Relaxed structures: P4/mmm TiAl(101) on F-43m BAs(111)A

8 cells of TiAl(101) on 12 of BAs(111)A, with [1-1-1] along [2-1-1]; the film is strained by +4.3% and +2.7% in the plane and −1.3% along its normal. The learned potential PET-MAD placed the film on the substrate, for up to three pairs of terminations. DFT then relaxed up to 6 Å on each side of the interface, with the rest of the substrate held and the rest of the film rigid, and the same atoms of each slab alone.

The interface (40 Al, 96 As, 96 B and 40 Ti atoms), relaxed in r2SCAN+rVV10:
272
Lattice="10.1409 5.8548 0 -10.1409 5.8548 0 0 0 44.8" pbc="T T F"
B -0.001 1.955 6.594
B -3.381 7.81 6.594
B 3.38 7.81 6.594
As -3.376 3.907 7.063
As 3.384 3.907 7.063
As 0.004 9.762 7.063
As -1.651 0.999 7.343
As 1.657 1.001 7.348
As -5.031 6.854 7.343
As -1.723 6.856 7.348
As 1.73 6.854 7.343
As 5.038 6.856 7.348
As 0.003 3.866 7.351
As -3.378 9.721 7.351
As 3.383 9.721 7.351
B -3.377 2.045 7.945
B 3.383 2.045 7.945
B -4.987 4.835 7.944
B -1.767 4.835 7.946
B 1.773 4.835 7.944
B 4.994 4.835 7.946
B 0.003 7.9 7.945
B -1.607 10.69 7.944
B 1.613 10.69 7.946
B 0.006 1.957 8.348
B -3.374 7.812 8.348
B 3.386 7.812 8.348
As -3.377 1.963 10.076
As 3.384 1.963 10.076
As -5.061 4.877 10.077
As -1.695 4.878 10.077
As 1.699 4.877 10.077
As 5.066 4.878 10.077
As 0.004 7.818 10.076
As -1.681 10.732 10.077
As 1.685 10.733 10.077
As 0.002 1.953 10.286
As -3.379 7.808 10.286
As 3.382 7.808 10.286
B -5.045 2.942 10.824
B -1.713 2.944 10.824
B 1.716 2.942 10.824
B 5.047 2.944 10.824
B -3.379 5.826 10.824
B 3.382 5.826 10.824
B -6.759 5.855 10.778
B 0.001 5.855 10.778
B 6.762 5.855 10.778
B -1.664 8.797 10.824
B 1.667 8.799 10.824
B 0.002 11.681 10.824
As 0 0 12.881
As -5.07 2.927 12.881
As -1.69 2.927 12.881
As 1.69 2.927 12.881
As 5.07 2.927 12.881
As -6.761 5.855 12.881
As -3.38 5.855 12.881
As 0 5.855 12.881
As 3.38 5.855 12.881
As 6.761 5.855 12.881
As -1.69 8.782 12.881
As 1.69 8.782 12.881
B -1.69 0.976 13.571
B 1.69 0.976 13.571
B -6.761 3.903 13.571
B -3.38 3.903 13.571
B 0 3.903 13.571
B 3.38 3.903 13.571
B 6.761 3.903 13.571
B -5.07 6.831 13.571
B -1.69 6.831 13.571
B 1.69 6.831 13.571
B 5.07 6.831 13.571
B 0 9.758 13.571
As -1.69 0.976 15.641
As 1.69 0.976 15.641
As -6.761 3.903 15.641
As -3.38 3.903 15.641
As 0 3.903 15.641
As 3.38 3.903 15.641
As 6.761 3.903 15.641
As -5.07 6.831 15.641
As -1.69 6.831 15.641
As 1.69 6.831 15.641
As 5.07 6.831 15.641
As 0 9.758 15.641
B -3.38 1.952 16.331
B 0 1.952 16.331
B 3.38 1.952 16.331
B -8.451 4.879 16.331
B -5.07 4.879 16.331
B -1.69 4.879 16.331
B 1.69 4.879 16.331
B 5.07 4.879 16.331
B 8.451 4.879 16.331
B -3.38 7.806 16.331
B 0 7.806 16.331
B 3.38 7.806 16.331
As -3.38 1.952 18.401
As 0 1.952 18.401
As 3.38 1.952 18.401
As -8.451 4.879 18.401
As -5.07 4.879 18.401
As -1.69 4.879 18.401
As 1.69 4.879 18.401
As 5.07 4.879 18.401
As 8.451 4.879 18.401
As -3.38 7.806 18.401
As 0 7.806 18.401
As 3.38 7.806 18.401
B 0 0 19.091
B -5.07 2.927 19.091
B -1.69 2.927 19.091
B 1.69 2.927 19.091
B 5.07 2.927 19.091
B -6.761 5.855 19.091
B -3.38 5.855 19.091
B 0 5.855 19.091
B 3.38 5.855 19.091
B 6.761 5.855 19.091
B -1.69 8.782 19.091
B 1.69 8.782 19.091
As 0 0 21.161
As -5.07 2.927 21.161
As -1.69 2.927 21.161
As 1.69 2.927 21.161
As 5.07 2.927 21.161
As -6.761 5.855 21.161
As -3.38 5.855 21.161
As 0 5.855 21.161
As 3.38 5.855 21.161
As 6.761 5.855 21.161
As -1.69 8.782 21.161
As 1.69 8.782 21.161
B -1.69 0.976 21.851
B 1.69 0.976 21.851
B -6.761 3.903 21.851
B -3.38 3.903 21.851
B 0 3.903 21.851
B 3.38 3.903 21.851
B 6.761 3.903 21.851
B -5.07 6.831 21.851
B -1.69 6.831 21.851
B 1.69 6.831 21.851
B 5.07 6.831 21.851
B 0 9.758 21.851
As -3.377 3.907 23.917
As 3.366 3.91 23.902
As -8.451 6.825 23.912
As -5.062 6.835 23.924
As -1.707 6.822 23.914
As 1.694 6.832 23.914
As 5.061 6.838 23.91
As 8.448 6.821 23.924
As -3.379 9.754 23.939
As -0.006 9.778 23.912
As 0.003 3.901 23.952
As 3.381 9.754 23.956
B -0.014 7.814 24.517
B 0 1.926 24.608
B -3.385 1.958 24.579
B 3.376 1.956 24.568
B -8.457 4.894 24.616
B -5.051 4.892 24.613
B -1.701 4.876 24.617
B 1.7 4.898 24.626
B 5.05 4.886 24.551
B 8.442 4.876 24.624
B -3.38 7.804 24.631
B 3.375 7.787 24.64
As -0.012 7.814 26.549
As 5.027 4.896 26.585
As -6.701 7.832 26.631
As 0.073 1.835 26.694
As -8.456 4.897 26.696
As -4.957 4.901 26.709
As -1.705 4.855 26.705
As 1.731 4.929 26.725
As 6.773 7.747 26.655
As 3.363 7.763 26.747
As -1.595 10.78 26.747
As -3.346 7.731 26.772
B -1.587 2.902 27.322
B 1.656 2.936 27.292
B -5.089 2.981 27.34
B 6.696 5.747 27.328
B -6.705 5.814 27.319
B 0.005 5.907 27.337
B -1.641 8.783 27.328
B 1.642 8.757 27.317
B 5.123 3.025 27.357
Ti -8.239 6.748 28.629
Ti -3.147 3.653 28.748
Ti 2.238 6.498 28.824
Ti -2.99 9.57 28.906
Al -3.053 6.476 29.025
Ti 4.698 5.056 29.074
Ti -0.259 7.967 29.135
Al -0.396 11.073 29.13
Ti -0.486 2.254 29.248
Ti -5.601 5.061 29.234
Al 2.072 3.654 29.311
Al -0.431 5.128 29.286
Al 7.092 6.58 29.31
Al -5.529 8.04 29.296
Al 4.597 8.006 29.3
Al 1.99 9.554 29.293
Ti -2.187 5.094 31.278
Al -2.183 8.016 31.293
Al 0.386 0.699 31.37
Ti 2.903 2.138 31.378
Al -2.231 2.208 31.392
Al -4.683 3.611 31.405
Al 5.465 3.629 31.387
Al -7.292 5.147 31.389
Al 2.898 5.112 31.374
Ti 7.984 5.091 31.351
Ti 5.394 6.541 31.446
Ti -4.669 6.559 31.379
Al 0.414 6.556 31.39
Ti 2.881 8.064 31.376
Ti 0.3 9.453 31.444
Ti 0.371 3.65 31.469
Al 1.168 2.121 33.668
Al -1.367 3.584 33.668
Ti 3.703 3.584 33.668
Al -3.902 5.048 33.668
Ti 1.168 5.048 33.668
Al 6.238 5.048 33.668
Al -6.438 6.512 33.668
Ti -1.367 6.512 33.668
Al 3.703 6.512 33.668
Ti 8.774 6.512 33.668
Ti -3.902 7.976 33.668
Al 1.168 7.976 33.668
Ti 6.239 7.976 33.668
Al -1.367 9.439 33.668
Ti 3.703 9.439 33.668
Ti 1.168 10.903 33.668
Ti -0.545 2.085 35.924
Ti -3.08 3.549 35.924
Al 1.988 3.544 35.94
Ti -5.615 5.012 35.924
Al -0.547 5.008 35.94
Ti 4.526 5.012 35.924
Ti -8.15 6.476 35.924
Al -3.082 6.471 35.94
Ti 1.99 6.476 35.924
Al 7.058 6.471 35.94
Al -5.618 7.935 35.94
Ti -0.545 7.94 35.924
Al 4.523 7.935 35.94
Ti -3.08 9.403 35.924
Al 1.988 9.399 35.94
Al -0.547 10.863 35.94
Ti 2.802 2.036 38.142
Ti 0.267 3.499 38.142
Ti -2.268 4.963 38.142
Ti 7.873 4.963 38.142
Ti -4.803 6.427 38.142
Ti 5.338 6.427 38.142
Ti 2.802 7.891 38.142
Ti 0.267 9.354 38.142
Al 0.258 0.55 38.252
Al -2.277 2.014 38.252
Al -4.812 3.478 38.252
Al 5.329 3.478 38.252
Al -7.347 4.941 38.252
Al 2.794 4.941 38.252
Al 0.258 6.405 38.252
Al -2.277 7.869 38.252

The strained slab of P4/mmm TiAl(101) alone (40 Al and 40 Ti atoms), relaxed in r2SCAN+rVV10:
80
Lattice="10.1409 5.8548 0 -10.1409 5.8548 0 0 0 22.4" pbc="T T F"
Al 2.098 3.747 6.615
Al -0.437 5.211 6.614
Al -2.973 6.675 6.615
Al 7.168 6.675 6.615
Al -5.508 8.138 6.614
Al 4.633 8.138 6.615
Al 2.098 9.602 6.615
Al -0.438 11.066 6.615
Ti -0.451 2.261 6.721
Ti -2.985 3.724 6.721
Ti -5.521 5.188 6.721
Ti 4.62 5.188 6.721
Ti -8.056 6.652 6.722
Ti 2.085 6.652 6.721
Ti -0.451 8.116 6.722
Ti -2.986 9.579 6.721
Al 0.353 0.729 8.918
Al -2.182 2.192 8.918
Ti 2.889 2.193 8.921
Al -4.717 3.656 8.918
Ti 0.354 3.657 8.922
Al 5.423 3.656 8.918
Al -7.253 5.12 8.918
Ti -2.181 5.121 8.922
Al 2.888 5.12 8.918
Ti 7.96 5.121 8.922
Ti -4.716 6.585 8.922
Al 0.353 6.584 8.918
Ti 5.425 6.584 8.922
Al -2.182 8.047 8.918
Ti 2.889 8.048 8.922
Ti 0.354 9.512 8.922
Al 1.161 2.136 11.2
Al -1.374 3.6 11.2
Ti 3.696 3.6 11.2
Al -3.909 5.064 11.2
Ti 1.161 5.064 11.2
Al 6.231 5.064 11.2
Al -6.445 6.527 11.2
Ti -1.374 6.527 11.2
Al 3.696 6.527 11.2
Ti 8.767 6.527 11.2
Ti -3.909 7.991 11.2
Al 1.161 7.991 11.2
Ti 6.232 7.991 11.2
Al -1.374 9.455 11.2
Ti 3.696 9.455 11.2
Ti 1.161 10.919 11.2
Ti -0.552 2.1 13.457
Ti -3.087 3.564 13.457
Al 1.981 3.56 13.473
Ti -5.622 5.028 13.457
Al -0.554 5.023 13.473
Ti 4.519 5.028 13.457
Ti -8.158 6.492 13.457
Al -3.089 6.487 13.473
Ti 1.983 6.492 13.457
Al 7.051 6.487 13.473
Al -5.625 7.951 13.473
Ti -0.552 7.955 13.457
Al 4.516 7.951 13.473
Ti -3.087 9.419 13.457
Al 1.981 9.415 13.473
Al -0.554 10.878 13.473
Ti 2.795 2.051 15.674
Ti 0.26 3.515 15.674
Ti -2.275 4.979 15.674
Ti 7.866 4.979 15.674
Ti -4.81 6.443 15.674
Ti 5.331 6.443 15.674
Ti 2.795 7.906 15.674
Ti 0.26 9.37 15.674
Al 0.251 0.566 15.785
Al -2.284 2.03 15.785
Al -4.819 3.494 15.785
Al 5.322 3.494 15.785
Al -7.354 4.957 15.785
Al 2.787 4.957 15.785
Al 0.251 6.421 15.785
Al -2.284 7.885 15.785

The interface (40 Al, 96 As, 96 B and 40 Ti atoms), relaxed in r2SCAN+rVV10:
272
Lattice="10.1409 5.8548 0 -10.1409 5.8548 0 0 0 44.8" pbc="T T F"
As -1.716 1.001 6.618
As -3.377 3.866 6.619
As 3.383 3.866 6.619
As -8.412 6.844 6.618
As -1.651 6.844 6.618
As 5.11 6.844 6.618
As -5.096 6.856 6.618
As 1.665 6.856 6.618
As 0.003 9.721 6.619
B -3.379 1.95 7.608
B -6.759 7.805 7.608
B 0.002 7.805 7.608
B 0.006 1.071 7.789
B -9.21 5.318 7.792
B -4.308 5.317 7.79
B -2.45 5.318 7.792
B 2.452 5.317 7.79
B 4.311 5.318 7.792
B -3.374 6.926 7.789
B 3.386 6.926 7.789
B -0.928 11.172 7.79
As 0.001 1.909 9.678
As 3.379 1.951 9.651
As -8.487 4.903 9.678
As -5.032 4.901 9.678
As -1.727 4.903 9.678
As 1.728 4.901 9.678
As 5.034 4.903 9.678
As 8.489 4.901 9.678
As -3.379 7.764 9.678
As -0.001 7.806 9.651
As 3.381 7.764 9.678
As 6.76 7.806 9.651
B -1.696 2.924 10.336
B 1.695 2.923 10.337
B 5.065 2.924 10.336
B -6.761 5.858 10.335
B 0 5.858 10.335
B 6.76 5.858 10.335
B -1.685 8.778 10.337
B 1.685 8.778 10.336
B 5.075 8.778 10.337
B 0 0 10.49
B -3.38 5.855 10.49
B 3.38 5.855 10.49
As 0 0 12.451
As -5.07 2.927 12.451
As -1.69 2.927 12.451
As 1.69 2.927 12.451
As 5.07 2.927 12.451
As -6.761 5.855 12.451
As -3.38 5.855 12.451
As 0 5.855 12.451
As 3.38 5.855 12.451
As 6.761 5.855 12.451
As -1.69 8.782 12.451
As 1.69 8.782 12.451
B -1.69 0.976 13.141
B 1.69 0.976 13.141
B -6.761 3.903 13.141
B -3.38 3.903 13.141
B 0 3.903 13.141
B 3.38 3.903 13.141
B 6.761 3.903 13.141
B -5.07 6.831 13.141
B -1.69 6.831 13.141
B 1.69 6.831 13.141
B 5.07 6.831 13.141
B 0 9.758 13.141
As -1.69 0.976 15.211
As 1.69 0.976 15.211
As -6.761 3.903 15.211
As -3.38 3.903 15.211
As 0 3.903 15.211
As 3.38 3.903 15.211
As 6.761 3.903 15.211
As -5.07 6.831 15.211
As -1.69 6.831 15.211
As 1.69 6.831 15.211
As 5.07 6.831 15.211
As 0 9.758 15.211
B -3.38 1.952 15.901
B 0 1.952 15.901
B 3.38 1.952 15.901
B -8.451 4.879 15.901
B -5.07 4.879 15.901
B -1.69 4.879 15.901
B 1.69 4.879 15.901
B 5.07 4.879 15.901
B 8.451 4.879 15.901
B -3.38 7.806 15.901
B 0 7.806 15.901
B 3.38 7.806 15.901
As -3.38 1.952 17.971
As 0 1.952 17.971
As 3.38 1.952 17.971
As -8.451 4.879 17.971
As -5.07 4.879 17.971
As -1.69 4.879 17.971
As 1.69 4.879 17.971
As 5.07 4.879 17.971
As 8.451 4.879 17.971
As -3.38 7.806 17.971
As 0 7.806 17.971
As 3.38 7.806 17.971
B 0 0 18.661
B -5.07 2.927 18.661
B -1.69 2.927 18.661
B 1.69 2.927 18.661
B 5.07 2.927 18.661
B -6.761 5.855 18.661
B -3.38 5.855 18.661
B 0 5.855 18.661
B 3.38 5.855 18.661
B 6.761 5.855 18.661
B -1.69 8.782 18.661
B 1.69 8.782 18.661
As 0 0 20.731
As -5.07 2.927 20.731
As -1.69 2.927 20.731
As 1.69 2.927 20.731
As 5.07 2.927 20.731
As -6.761 5.855 20.731
As -3.38 5.855 20.731
As 0 5.855 20.731
As 3.38 5.855 20.731
As 6.761 5.855 20.731
As -1.69 8.782 20.731
As 1.69 8.782 20.731
B -1.69 0.976 21.421
B 1.69 0.976 21.421
B -6.761 3.903 21.421
B -3.38 3.903 21.421
B 0 3.903 21.421
B 3.38 3.903 21.421
B 6.761 3.903 21.421
B -5.07 6.831 21.421
B -1.69 6.831 21.421
B 1.69 6.831 21.421
B 5.07 6.831 21.421
B 0 9.758 21.421
As -6.767 3.906 23.491
As -3.387 3.898 23.495
As 0 3.917 23.478
As 3.394 3.907 23.48
As 6.756 3.91 23.496
As -8.439 6.828 23.481
As -5.052 6.828 23.485
As -1.685 6.844 23.492
As 1.686 6.848 23.491
As 5.072 6.829 23.503
As 8.435 6.828 23.491
As -0.005 9.757 23.506
B 0.006 1.954 24.107
B 1.7 4.89 24.132
B -6.743 7.8 24.146
B -8.457 4.888 24.181
B -5.085 4.875 24.176
B -1.693 4.887 24.163
B 5.068 4.882 24.203
B 8.447 4.877 24.201
B -3.369 7.824 24.181
B -0.002 7.812 24.213
B 3.383 7.809 24.19
B 6.753 7.809 24.202
As -0.101 1.906 26.13
As -5.094 4.863 26.241
As -1.761 4.92 26.231
As 1.766 4.952 26.174
As -6.657 7.849 26.221
As -3.365 7.851 26.246
As 5.11 4.872 26.295
As 0.016 7.819 26.32
As 3.392 7.836 26.294
As 6.713 7.78 26.301
As -1.715 10.701 26.323
As 1.703 10.66 26.259
B 1.786 3.023 26.818
B -3.443 5.913 26.887
B -1.766 2.938 26.956
B -6.745 5.821 27.03
B 0.01 5.873 26.989
B 3.422 5.86 26.994
B -5.029 8.776 27.049
B -0.025 11.682 26.978
B -5.09 2.938 27.086
B 6.769 5.838 27.132
B -1.689 8.756 27.114
B 1.714 8.752 27.119
Ti 0.048 3.844 27.848
Ti 1.676 1.136 27.89
As -3.901 6.037 28.928
Ti 8.01 4.726 29.035
Ti 3.168 7.955 28.986
Al -2.179 2.069 29.073
Al 5.653 3.561 29.123
Ti -5.988 7.31 29.056
Al -4.561 3.399 29.245
Al -6.969 4.814 29.229
As 3.41 5.469 29.151
Al 0.563 6.356 29.18
Al -1.79 7.882 29.232
Ti 0.719 9.077 29.246
Al 2.365 3.269 29.262
Ti 5.816 6.336 29.293
As 0.117 11.542 29.291
Ti -1.844 4.849 29.506
Al 0.116 2.427 29.933
Ti -3.65 7.752 31.242
Ti 1.347 4.754 31.326
Ti 4.088 3.471 31.379
Ti 8.962 6.327 31.426
Ti -3.617 2.099 31.454
Al 6.559 4.862 31.493
Ti -0.991 6.414 31.494
Al 1.506 7.755 31.499
Ti 3.925 9.233 31.479
Al -1.114 9.272 31.478
Ti 1.458 10.755 31.476
Al -3.634 4.873 31.612
Al -6.106 6.264 31.556
Al 4.012 6.423 31.562
Al 1.81 1.903 31.655
Al -1.237 3.522 31.719
Ti -0.266 1.882 33.782
Ti -2.801 3.346 33.782
Al 2.269 3.346 33.782
Ti -5.336 4.81 33.782
Al -0.266 4.81 33.782
Ti 4.805 4.81 33.782
Ti -7.872 6.273 33.782
Al -2.801 6.273 33.782
Ti 2.269 6.273 33.782
Al 7.34 6.273 33.782
Al -5.336 7.737 33.782
Ti -0.266 7.737 33.782
Al 4.805 7.737 33.782
Ti -2.801 9.201 33.782
Al 2.269 9.201 33.782
Al -0.266 10.665 33.782
Ti 3.092 1.846 36.038
Ti 0.557 3.31 36.038
Ti -1.979 4.774 36.038
Ti 8.162 4.774 36.038
Ti -4.514 6.237 36.038
Ti 5.627 6.237 36.038
Ti 3.092 7.701 36.038
Ti 0.556 9.165 36.038
Al 0.554 0.378 36.054
Al -1.981 1.842 36.054
Al -4.516 3.306 36.054
Al 5.625 3.306 36.054
Al -7.051 4.769 36.054
Al 3.089 4.769 36.054
Al 0.554 6.233 36.054
Al -1.981 7.697 36.054
Ti 3.904 3.261 38.256
Ti 1.368 4.725 38.256
Ti -1.167 6.189 38.256
Ti 8.974 6.189 38.256
Ti -3.702 7.652 38.256
Ti 6.439 7.652 38.256
Ti 3.904 9.116 38.256
Ti 1.368 10.58 38.256
Al 1.36 1.776 38.366
Al -1.175 3.239 38.366
Al -3.711 4.703 38.366
Al 6.43 4.703 38.366
Al -6.246 6.167 38.366
Al 3.895 6.167 38.366
Al 1.36 7.63 38.366
Al -1.176 9.094 38.366
